Relaxed structures: P63/mmc Sm(0001) on Pm-3m PrCd(111)

9 cells of Sm(0001) on 4 of PrCd(111), with [2-1-10] along [10-1]; the film is strained by −0.1% and −0.1% in the plane and +0.1% along its normal. The learned potential PET-MAD placed the film on the substrate, for up to three pairs of terminations. DFT then relaxed up to 6 Å on each side of the interface, with the rest of the substrate held and the rest of the film rigid, and the same atoms of each slab alone.

The interface (Cd24Pr24Sm36), relaxed in r2SCAN+rVV10:
84
Lattice="10.8883 0 0 -5.4442 9.4296 0 0 0 35.84" pbc="T T F"
Pr 2.718 4.705 6.523
Pr 8.162 4.705 6.523
Pr -0.004 9.42 6.523
Pr 5.44 9.42 6.523
Cd -0.003 3.137 7.569
Cd 5.441 3.137 7.569
Cd -2.725 7.852 7.569
Cd 2.719 7.852 7.569
Pr 2.719 1.567 8.654
Pr 8.163 1.567 8.654
Pr -0.003 6.282 8.654
Pr 5.441 6.282 8.654
Cd 5.441 0 9.76
Cd 10.886 0 9.76
Cd 2.719 4.715 9.76
Cd 8.163 4.715 9.76
Pr -0.005 3.14 10.944
Pr 5.439 3.14 10.944
Pr -2.727 7.855 10.944
Pr 2.717 7.855 10.944
Cd 2.722 1.572 12.086
Cd 8.166 1.572 12.086
Cd 0 6.286 12.086
Cd 5.444 6.286 12.086
Pr 0 0 13.197
Pr 5.444 0 13.197
Pr -2.722 4.715 13.197
Pr 2.722 4.715 13.197
Cd 0.037 3.082 14.194
Cd 5.38 3.155 14.163
Cd -2.686 7.907 14.163
Cd 2.722 7.859 14.476
Pr 8.126 1.657 15.305
Pr -0.048 6.22 15.308
Pr 5.532 6.28 15.3
Pr 2.729 1.571 15.353
Cd 10.727 0.023 16.584
Cd 2.796 4.846 16.581
Cd 0.073 9.293 16.62
Pr 5.451 3.088 17.43
Cd -2.703 4.717 17.441
Pr -2.802 7.898 17.438
Pr 0.081 3.174 17.48
Pr 2.742 7.858 17.984
Cd 2.761 1.566 18.482
Cd 8.244 1.791 18.533
Cd 5.621 6.112 18.537
Cd -0.22 6.245 18.535
Sm 0.508 0.305 20.143
Sm 4.991 0.263 20.125
Sm 2.765 4.151 20.141
Sm 6.355 3.647 20.837
Sm -2.728 6.85 20.843
Sm -0.826 3.666 20.874
Sm 8.194 0.474 21.248
Sm 0.985 6.844 21.24
Sm 4.497 6.86 21.231
Sm 2.749 1.583 23.104
Sm -2.714 4.736 23.642
Sm -0.812 1.587 23.711
Sm 6.278 1.586 23.707
Sm 0.977 4.661 23.707
Sm 4.53 4.673 23.703
Sm -4.485 7.939 23.702
Sm -0.935 7.942 23.701
Sm 2.744 7.87 24
Sm 0.939 0.533 26.655
Sm 4.568 0.533 26.655
Sm 8.198 0.533 26.655
Sm -0.876 3.676 26.655
Sm 2.754 3.676 26.655
Sm 6.383 3.676 26.655
Sm -2.691 6.819 26.655
Sm 0.939 6.819 26.655
Sm 4.568 6.819 26.655
Sm 0.935 2.619 29.44
Sm 4.565 2.619 29.44
Sm 8.194 2.619 29.44
Sm -0.879 5.763 29.44
Sm 2.75 5.763 29.44
Sm 6.379 5.763 29.44
Sm -2.694 8.906 29.44
Sm 0.935 8.906 29.44
Sm 4.565 8.906 29.44

The strained slab of P63/mmc Sm(0001) alone (Sm36), relaxed in r2SCAN+rVV10:
36
Lattice="10.8883 0 0 -5.4442 9.4296 0 0 0 21.6" pbc="T T F"
Sm 1.006 0.509 6.459
Sm 4.636 0.507 6.459
Sm 8.266 0.508 6.46
Sm -0.809 3.651 6.46
Sm 2.822 3.652 6.46
Sm 6.45 3.652 6.461
Sm -2.622 6.795 6.46
Sm 1.006 6.795 6.459
Sm 4.636 6.794 6.459
Sm -0.85 1.581 9.248
Sm 2.779 1.581 9.248
Sm 6.408 1.581 9.248
Sm -2.665 4.724 9.248
Sm 0.964 4.725 9.248
Sm 4.594 4.725 9.248
Sm -4.48 7.868 9.248
Sm -0.85 7.868 9.249
Sm 2.779 7.868 9.248
Sm 0.951 0.545 12.244
Sm 4.58 0.545 12.244
Sm 8.21 0.545 12.244
Sm -0.864 3.688 12.244
Sm 2.766 3.688 12.244
Sm 6.395 3.688 12.244
Sm -2.678 6.831 12.244
Sm 0.951 6.831 12.244
Sm 4.58 6.831 12.244
Sm 0.947 2.631 15.03
Sm 4.577 2.631 15.03
Sm 8.206 2.631 15.03
Sm -0.867 5.775 15.03
Sm 2.762 5.775 15.03
Sm 6.392 5.775 15.03
Sm -2.682 8.918 15.03
Sm 0.947 8.918 15.03
Sm 4.577 8.918 15.03

The interface (Cd24Pr24Sm36), relaxed in r2SCAN+rVV10:
84
Lattice="10.8883 0 0 -5.4442 9.4296 0 0 0 35.84" pbc="T T F"
Cd -0.002 3.133 6.501
Cd 5.442 3.133 6.501
Cd -2.725 7.848 6.501
Cd 2.72 7.848 6.501
Pr 2.716 1.561 7.34
Pr 8.16 1.561 7.34
Pr -0.006 6.276 7.34
Pr 5.438 6.276 7.34
Cd 2.713 4.706 8.27
Cd 8.157 4.706 8.27
Cd -0.009 9.421 8.27
Cd 5.435 9.421 8.27
Pr -0.005 3.14 9.663
Pr 5.439 3.14 9.663
Pr -2.727 7.855 9.663
Pr 2.717 7.855 9.663
Cd 2.721 1.574 10.69
Cd 8.166 1.574 10.69
Cd -0.001 6.288 10.69
Cd 5.444 6.288 10.69
Pr 0 0 11.886
Pr 5.444 0 11.886
Pr -2.722 4.715 11.886
Pr 2.722 4.715 11.886
Cd 0 3.143 12.997
Cd 5.444 3.143 12.997
Cd -2.722 7.858 12.997
Cd 2.722 7.858 12.997
Pr 5.449 6.285 13.971
Pr 2.708 1.576 14.206
Pr 8.193 1.567 14.198
Pr 0.014 6.264 14.199
Cd 5.444 0 15.035
Cd 2.823 4.751 15.093
Cd 8.088 4.752 15.053
Cd 5.457 9.324 15.101
Pr -0.006 3.151 16.311
Pr 5.468 2.99 16.414
Pr -2.58 7.898 16.411
Pr 2.6 7.916 16.409
Cd 5.431 6.3 17.121
Cd 2.622 1.606 17.805
Cd 8.274 1.603 17.848
Cd 0.006 6.144 17.887
Pr 2.825 4.73 18.223
Pr 8.06 4.748 18.17
Pr 5.456 9.346 18.234
Pr -0.002 9.402 18.329
Sm 0.01 3.08 20.378
Sm 5.465 6.213 20.479
Sm 3.759 2.868 20.672
Sm 7.17 2.892 20.689
Sm -1.694 6.367 20.732
Sm 1.718 6.382 20.732
Sm -3.366 9.317 20.668
Sm 3.404 9.322 20.684
Sm 0.021 9.345 21.443
Sm 1.864 1.983 23.535
Sm 3.661 5.142 23.482
Sm 7.287 5.139 23.525
Sm 5.469 8.289 23.473
Sm 9.094 1.986 23.552
Sm 0.037 5.142 23.574
Sm 5.467 2.112 23.777
Sm -1.888 8.23 23.778
Sm 1.949 8.223 23.77
Sm 0.009 3.059 26.594
Sm 3.638 3.059 26.594
Sm 7.268 3.059 26.594
Sm -1.806 6.203 26.594
Sm 1.823 6.203 26.594
Sm 5.453 6.203 26.594
Sm -3.621 9.346 26.594
Sm 0.009 9.346 26.594
Sm 3.638 9.346 26.594
Sm 0.015 0.956 29.38
Sm 3.644 0.956 29.38
Sm 7.274 0.956 29.38
Sm -1.8 4.099 29.38
Sm 1.83 4.099 29.38
Sm 5.459 4.099 29.38
Sm -3.615 7.243 29.38
Sm 0.015 7.243 29.38
Sm 3.644 7.243 29.38
